Relaxed surfaces of Bi3Rh3O11 (Pn-3)

Miller indices refer to the conventional cell with roughly a = 9.3 Å. A slab's termination, or an adsorbate's site, needn't be the most stable one. Unless it was free, the lattice is the bulk crystal's, which may come from another functional.

A (100) slab (24 Bi, 88 O and 24 Rh atoms, net moment 3.5 μB), relaxed in r2SCAN with the first 72 atoms held:
136
Lattice="9.3173 0 0 0 9.3173 0 0 0 32.6931" pbc="T T F"
O 6.931 0.363 11.487
O 7.045 4.295 11.487
O 0.765 6.931 11.889
O 3.894 7.045 11.889
Bi 4.659 0 12.252
Bi 0 4.659 12.252
O 5.424 2.272 12.615
O 8.552 2.387 12.615
O 2.272 5.022 13.017
O 2.387 8.954 13.017
Rh 2.329 6.988 13.117
O 2.329 2.329 13.274
Bi 5.738 5.738 13.331
Bi 8.238 8.238 13.331
O 7.947 6.029 13.623
O 6.029 7.947 13.623
O 4.295 0.765 14.524
O 0.363 3.894 14.524
O 0.363 0.765 14.639
Rh 2.329 0.865 14.581
O 6.988 1.022 14.581
Rh 5.523 2.329 14.581
Rh 8.453 2.329 14.581
O 6.988 3.636 14.581
Rh 2.329 3.794 14.581
O 4.295 3.894 14.639
O 1.022 6.988 14.581
O 3.636 6.988 14.581
O 6.029 6.029 15.54
O 7.947 7.947 15.54
Bi 8.238 5.738 15.831
Bi 5.738 8.238 15.831
O 2.329 2.329 15.888
Rh 2.329 6.988 16.046
O 2.387 5.022 16.146
O 2.272 8.954 16.146
O 8.552 2.272 16.547
O 5.424 2.387 16.547
Bi 0 0 16.911
Bi 4.659 4.659 16.911
O 3.894 6.931 17.274
O 0.765 7.045 17.274
O 7.045 0.363 17.676
O 6.931 4.295 17.676
Rh 6.988 2.329 17.776
O 6.988 6.988 17.933
Bi 3.579 1.079 17.99
Bi 1.079 3.579 17.99
O 1.371 1.371 18.281
O 3.288 3.288 18.281
O 5.681 2.329 19.24
O 8.295 2.329 19.24
O 5.022 5.424 19.183
Rh 6.988 5.523 19.24
O 2.329 5.681 19.24
Rh 0.865 6.988 19.24
Rh 3.794 6.988 19.24
O 2.329 8.295 19.24
Rh 6.988 8.453 19.24
O 8.954 8.552 19.183
O 8.954 5.424 19.298
O 5.022 8.552 19.298
O 3.288 1.371 20.199
O 1.371 3.288 20.199
Bi 1.079 1.079 20.49
Bi 3.579 3.579 20.49
O 6.988 6.988 20.547
Rh 6.988 2.329 20.705
O 6.931 0.363 20.804
O 7.045 4.295 20.804
O 0.765 6.931 21.206
O 3.894 7.045 21.206
O 8.553 2.202 7.272
O 5.423 2.457 7.272
Bi 9.169 0.072 7.735
Bi 4.807 4.586 7.735
O 0.856 6.947 8.073
O 3.803 7.029 8.073
O 7.068 0.34 8.342
O 6.908 4.319 8.342
Rh 6.988 2.329 8.385
O 6.988 6.988 8.666
Bi 4.025 1.167 8.753
O 1.31 1.314 8.809
O 3.348 3.345 8.809
Bi 0.634 3.491 8.753
O 5.016 5.424 9.81
O 8.96 8.552 9.81
O 5.646 2.282 9.868
O 8.33 2.377 9.868
Rh 7.016 5.536 9.922
Rh 0.881 6.954 9.871
Rh 3.778 7.022 9.871
Rh 6.96 8.44 9.922
O 8.966 5.37 9.992
O 2.383 5.654 10.028
O 2.276 8.322 10.028
O 5.011 8.607 9.992
O 3.319 1.416 10.82
O 1.339 3.242 10.82
Bi 1.211 0.919 11.07
Bi 3.448 3.74 11.07
O 6.988 6.988 11.228
Rh 6.988 2.329 11.422
Bi 9.314 4.697 21.548
Bi 4.662 9.279 21.548
O 5.454 2.25 21.943
O 8.522 2.408 21.943
O 2.266 5.014 22.353
Rh 2.329 6.988 22.377
O 2.393 8.962 22.353
O 2.329 2.329 22.627
Bi 5.514 5.759 22.909
Bi 8.462 8.217 22.909
O 7.942 5.986 23
O 6.034 7.99 23
O 4.316 0.81 23.819
Rh 8.486 2.279 23.83
Rh 5.49 2.38 23.83
O 0.343 3.849 23.819
O 0.962 6.985 23.846
O 3.697 6.991 23.846
O 0.357 0.78 23.889
O 4.302 3.879 23.889
Rh 2.333 0.857 23.961
Rh 2.326 3.802 23.961
O 6.915 1.041 24.145
O 7.061 3.617 24.145
O 5.997 6.094 25.01
O 7.979 7.882 25.01
Bi 8.084 5.556 25.05
Bi 5.892 8.42 25.05
O 2.329 2.329 25.181
Rh 2.329 6.988 25.213
O 2.288 5.135 25.324
O 2.371 8.841 25.324

A (100) slab (24 Bi, 88 O and 24 Rh atoms, net moment 2.5 μB), relaxed in r2SCAN with the first 74 atoms held:
136
Lattice="9.3173 0 0 0 9.3173 0 0 0 32.9371" pbc="T T F"
Bi 1.079 1.079 11.674
Bi 3.579 3.579 11.674
O 6.988 6.988 11.731
Rh 6.988 2.329 11.889
O 6.931 0.363 11.989
O 7.045 4.295 11.989
O 0.765 6.931 12.39
O 3.894 7.045 12.39
Bi 4.659 0 12.753
Bi 0 4.659 12.753
O 5.424 2.272 13.117
O 8.552 2.387 13.117
O 2.272 5.022 13.518
O 2.387 8.954 13.518
Rh 2.329 6.988 13.618
O 2.329 2.329 13.776
Bi 5.738 5.738 13.833
Bi 8.238 8.238 13.833
O 7.947 6.029 14.124
O 6.029 7.947 14.124
O 4.295 0.765 15.025
O 0.363 3.894 15.025
O 0.363 0.765 15.14
Rh 2.329 0.865 15.083
O 6.988 1.022 15.083
Rh 5.523 2.329 15.083
Rh 8.453 2.329 15.083
O 6.988 3.636 15.083
Rh 2.329 3.794 15.083
O 4.295 3.894 15.14
O 1.022 6.988 15.083
O 3.636 6.988 15.083
O 6.029 6.029 16.041
O 7.947 7.947 16.041
Bi 8.238 5.738 16.333
Bi 5.738 8.238 16.333
O 2.329 2.329 16.39
Rh 2.329 6.988 16.547
O 2.387 5.022 16.647
O 2.272 8.954 16.647
O 8.552 2.272 17.049
O 5.424 2.387 17.049
Bi 0 0 17.412
Bi 4.659 4.659 17.412
O 3.894 6.931 17.776
O 0.765 7.045 17.776
O 7.045 0.363 18.177
O 6.931 4.295 18.177
Rh 6.988 2.329 18.277
O 6.988 6.988 18.434
Bi 3.579 1.079 18.491
Bi 1.079 3.579 18.491
O 1.371 1.371 18.783
O 3.288 3.288 18.783
O 5.681 2.329 19.741
O 8.295 2.329 19.741
O 5.022 5.424 19.684
Rh 6.988 5.523 19.741
O 2.329 5.681 19.741
Rh 0.865 6.988 19.741
Rh 3.794 6.988 19.741
O 2.329 8.295 19.741
Rh 6.988 8.453 19.741
O 8.954 8.552 19.684
O 8.954 5.424 19.799
O 5.022 8.552 19.799
O 3.288 1.371 20.7
O 1.371 3.288 20.7
Bi 1.079 1.079 20.991
Bi 3.579 3.579 20.991
O 6.988 6.988 21.048
Rh 6.988 2.329 21.206
O 6.931 0.363 21.306
O 7.045 4.295 21.306
O 2.729 5.324 6.925
O 1.929 8.652 6.925
Rh 2.329 6.988 7.469
O 8.553 2.209 7.803
O 5.423 2.449 7.803
Bi 9.266 0.102 8.256
Bi 4.71 4.557 8.256
O 0.789 6.916 8.51
O 3.87 7.06 8.51
O 7.039 0.35 8.869
Rh 6.988 2.329 8.896
O 6.937 4.309 8.869
O 6.988 6.988 9.208
Bi 3.936 1.111 9.267
Bi 0.723 3.548 9.267
O 1.343 1.351 9.357
O 3.316 3.308 9.357
O 5.013 5.405 10.344
O 8.963 8.571 10.344
O 5.616 2.301 10.387
O 8.36 2.358 10.387
Rh 7.007 5.512 10.423
O 2.356 5.664 10.445
Rh 0.878 6.966 10.444
Rh 3.78 7.01 10.444
O 2.302 8.312 10.445
Rh 6.969 8.464 10.423
O 8.972 5.377 10.508
O 5.004 8.599 10.508
O 3.288 1.392 11.353
O 1.371 3.267 11.353
O 0.778 6.933 21.717
O 3.881 7.043 21.717
Bi 9.274 4.736 22.073
Bi 4.702 9.24 22.073
O 5.458 2.263 22.454
O 8.518 2.395 22.454
O 2.273 5.017 22.866
O 2.386 8.959 22.866
Rh 2.329 6.988 23.017
O 2.329 2.329 23.121
Bi 5.387 5.795 23.432
Bi 8.589 8.181 23.432
O 7.946 5.982 23.488
O 6.03 7.994 23.488
O 4.288 0.82 24.338
Rh 8.478 2.282 24.345
Rh 5.498 2.377 24.345
O 0.371 3.839 24.338
O 3.726 6.928 24.316
O 0.932 7.048 24.316
O 0.374 0.791 24.442
Rh 2.316 0.901 24.396
Rh 2.343 3.758 24.396
O 4.284 3.867 24.442
O 6.911 1.059 24.666
O 7.065 3.6 24.666
Bi 8.108 5.615 25.542
O 6.006 6.094 25.512
O 7.97 7.882 25.512
Bi 5.868 8.361 25.542
O 2.329 2.329 25.692

A (110) slab (24 Bi, 88 O and 24 Rh atoms, net moment 0.9 μB), relaxed in r2SCAN with the first 52 atoms held:
136
Lattice="9.3173 0 0 0 13.1767 0 0 0 27.6367" pbc="T T F"
O 6.988 2.37 11.545
O 2.329 4.218 11.545
O 2.329 8.958 11.545
O 6.988 10.807 11.545
O 2.272 0.284 11.671
O 7.045 6.872 11.671
Bi 0 0 12.469
Rh 5.523 3.294 12.469
Rh 8.453 3.294 12.469
Bi 0 6.588 12.469
Rh 0.865 9.883 12.469
Rh 3.794 9.883 12.469
O 2.272 6.304 13.267
O 7.045 12.893 13.267
O 2.329 2.37 13.393
O 6.988 4.218 13.393
O 6.988 8.958 13.393
O 2.329 10.807 13.393
Rh 2.329 4.33 13.504
O 0.363 4.441 13.534
Rh 6.988 10.918 13.504
O 8.954 11.029 13.534
O 4.295 4.36 13.616
O 5.022 10.948 13.616
O 8.552 1.863 13.818
O 0.765 8.452 13.818
O 5.424 1.945 13.9
O 3.894 8.533 13.9
Bi 3.579 0 13.995
Bi 5.738 6.588 13.995
O 1.371 0 14.407
O 7.947 6.588 14.407
Rh 6.988 1.036 14.727
Rh 2.329 7.624 14.727
O 2.387 4.092 15.479
O 6.931 10.68 15.479
O 5.681 0 15.763
O 8.295 0 15.763
O 3.288 1.356 15.763
Bi 1.079 1.768 15.763
Bi 4.659 3.294 15.763
Bi 8.238 4.821 15.763
O 6.029 5.233 15.763
O 1.022 6.588 15.763
O 3.636 6.588 15.763
O 6.029 7.944 15.763
Bi 8.238 8.356 15.763
Bi 4.659 9.883 15.763
Bi 1.079 11.409 15.763
O 3.288 11.821 15.763
O 6.931 2.496 16.047
O 2.387 9.085 16.047
O 7.952 7.708 6.709
O 5.284 8.663 7.443
O 3.982 2.043 7.482
Bi 5.623 0.163 7.555
Bi 3.704 6.73 7.552
O 7.841 0.332 7.663
O 1.523 6.923 7.67
Rh 6.884 7.753 8.053
Rh 2.461 1.107 8.252
Bi 0.702 5.359 8.823
Bi 8.553 11.914 8.843
O 6.734 4.006 8.875
O 2.56 10.561 8.895
O 3.681 13.019 8.933
O 3.31 5.201 9.023
O 5.718 6.555 8.973
O 6.067 11.799 9.017
O 1.07 13.06 9.023
O 8.275 6.551 9.086
O 5.972 1.387 9.244
O 3.376 7.961 9.244
Bi 4.631 3.245 9.285
Bi 4.705 9.81 9.298
Bi 8 2.147 9.514
O 2.282 2.47 9.482
Bi 1.316 8.705 9.495
O 6.965 9.038 9.462
Rh 6.927 5.52 10.169
Rh 2.387 12.056 10.178
O 7.994 0.008 10.47
O 1.339 6.576 10.466
Bi 3.448 6.209 11.044
Bi 5.876 12.807 11.041
O 5.391 4.665 11.058
O 8.491 4.677 11.06
O 0.813 11.27 11.07
O 3.917 11.259 11.09
O 4.267 2.241 11.318
O 5.049 8.814 11.338
O 0.335 2.126 11.423
Rh 2.307 2.236 11.433
O 8.979 8.716 11.418
Rh 7.015 8.808 11.431
Rh 2.325 5.579 16.806
Rh 6.984 12.166 16.817
O 8.007 6.579 17.15
O 1.327 0.01 17.151
O 3.895 4.68 17.599
O 5.418 11.238 17.61
Bi 3.54 0.092 17.665
Bi 5.796 6.67 17.681
O 8.534 11.308 17.671
O 0.766 4.737 17.767
O 4.991 2.279 17.949
O 8.961 2.131 17.968
Rh 6.976 2.182 18.023
O 0.321 8.761 17.994
Rh 2.302 8.777 18.026
O 4.282 8.852 17.956
O 6.954 4.159 18.066
O 2.316 10.737 18.065
O 2.354 2.352 18.18
O 2.302 6.866 18.241
O 6.927 8.918 18.237
O 6.996 0.274 18.252
Rh 3.799 3.453 19.035
Bi 9.245 6.4 19.029
Rh 8.447 9.981 19.006
Bi 0.172 0.05 19.128
Rh 5.477 10.008 19.05
Rh 0.832 3.201 19.161
O 7.09 6.27 19.664
O 2.273 12.862 19.655
O 7.061 2.408 19.933
O 2.122 9.003 19.942
O 2.326 4.059 20.036
Rh 6.93 4.323 19.952
O 6.995 10.69 19.991
Rh 2.336 10.914 19.956
O 5.063 4.311 20.132
O 8.898 4.41 20.086
O 0.365 11.056 20.058
O 4.21 10.821 20.158
O 0.669 1.853 20.385

A (111) slab (24 Bi, 88 O and 24 Rh atoms), relaxed in r2SCAN:
136
Lattice="13.1767 0 0 6.5884 11.4114 0 0 0 25.8496" pbc="T T F"
O 0 0 7.365
O 15.648 6.055 8.112
O 10.596 6.243 8.112
O 13.286 10.524 8.112
Rh 5.582 0.617 8.252
Rh 9.851 4.526 8.252
Rh 4.332 6.268 8.252
Bi 13.33 2.081 8.399
O 4.782 2.32 8.418
O 8.777 2.981 8.418
O 6.207 6.11 8.418
Bi 8.314 10.238 8.399
Bi 17.886 10.504 8.399
O 9.288 0.198 8.788
O 2.115 3.269 8.788
O 8.362 7.945 8.788
O 11.218 3.639 9.169
O 17.593 7.895 9.169
O 10.72 11.288 9.169
O 1.419 0.749 9.52
O 11.818 0.854 9.52
Bi 6.588 3.804 9.454
O 6.528 9.808 9.52
O 6.783 1.081 9.625
O 4.133 4.997 9.625
O 8.849 5.333 9.625
O 13.422 5.255 9.563
O 11.016 8.572 9.563
O 15.092 8.996 9.563
Rh 15.308 5.005 9.71
Rh 9.857 7.063 9.71
Rh 14.365 10.755 9.71
Bi 9.735 1.852 10.201
Bi 3.325 2.055 10.201
Bi 6.706 7.505 10.201
Bi 13.177 7.608 10.199
Rh 12.115 4.413 10.737
Rh 16.474 8.285 10.737
Rh 10.941 10.125 10.737
O 13.161 2.709 10.793
O 11.318 6.241 10.836
O 15.29 6.681 10.836
O 12.923 9.901 10.836
O 17.426 10.044 10.793
O 8.942 10.07 10.793
O 7.905 3 11.134
O 5.234 3.065 11.134
O 6.626 5.346 11.134
Bi 0 0 11.151
O 8.525 0.162 11.337
O 2.466 3.947 11.337
O 8.773 7.302 11.337
O 4.368 0.356 11.814
O 10.685 3.605 11.814
O 4.712 7.451 11.814
O 10.958 0.936 12.219
O 1.92 1.454 12.219
O 6.887 9.022 12.219
O 13.196 4.891 12.324
O 10.815 8.949 12.324
O 15.519 8.983 12.324
Bi 6.445 1.769 12.439
Rh 14.2 3.192 12.441
Bi 8.422 4.697 12.439
Bi 4.898 4.945 12.439
O 13.177 7.608 12.426
Rh 8.841 8.93 12.441
Rh 16.489 10.701 12.441
Rh 3.276 0.71 13.409
Rh 10.924 2.482 13.409
O 6.588 3.804 13.424
Bi 14.867 6.466 13.41
Bi 11.343 6.714 13.41
Rh 5.566 8.22 13.409
Bi 13.32 9.642 13.41
O 4.246 2.429 13.526
O 8.95 2.463 13.526
O 6.569 6.52 13.526
O 12.878 2.389 13.63
O 17.845 9.958 13.63
O 8.807 10.476 13.63
O 15.053 3.961 14.036
O 9.08 7.806 14.036
O 15.397 11.056 14.036
O 10.992 4.109 14.513
O 17.299 7.464 14.513
O 11.24 11.249 14.513
Bi 0 0 14.698
O 13.139 6.065 14.716
O 14.531 8.346 14.716
O 11.86 8.412 14.716
O 6.842 1.511 15.014
O 4.475 4.73 15.014
O 8.447 5.17 15.014
Rh 8.824 1.287 15.113
O 10.823 1.341 15.057
O 2.339 1.368 15.057
Rh 3.291 3.126 15.113
Rh 7.651 6.998 15.113
O 6.604 8.702 15.057
Bi 13.059 3.907 15.649
Bi 16.441 9.357 15.649
Bi 10.03 9.56 15.649
Bi 6.588 3.804 15.651
Rh 5.4 0.656 16.14
Rh 9.908 4.349 16.14
Rh 4.457 6.406 16.14
O 10.916 6.078 16.226
O 15.632 6.415 16.226
O 12.982 10.33 16.226
O 13.237 1.603 16.329
O 4.673 2.415 16.287
O 8.749 2.839 16.287
O 6.343 6.157 16.287
O 7.947 10.558 16.329
O 18.347 10.662 16.329
Bi 13.177 7.608 16.396
O 9.046 0.123 16.681
O 2.172 3.516 16.681
O 8.547 7.772 16.681
O 11.403 3.467 17.062
O 17.65 8.142 17.062
O 10.477 11.214 17.062
O 13.558 5.3 17.432
O 10.988 8.431 17.432
O 14.984 9.092 17.432
Bi 1.879 0.908 17.45
Bi 11.451 1.173 17.45
Bi 6.435 9.33 17.45
Rh 15.433 5.143 17.598
Rh 9.914 6.886 17.598
Rh 14.183 10.794 17.598
O 6.48 0.887 17.737
O 9.169 5.168 17.737
O 4.117 5.356 17.737
O 0 0 18.484
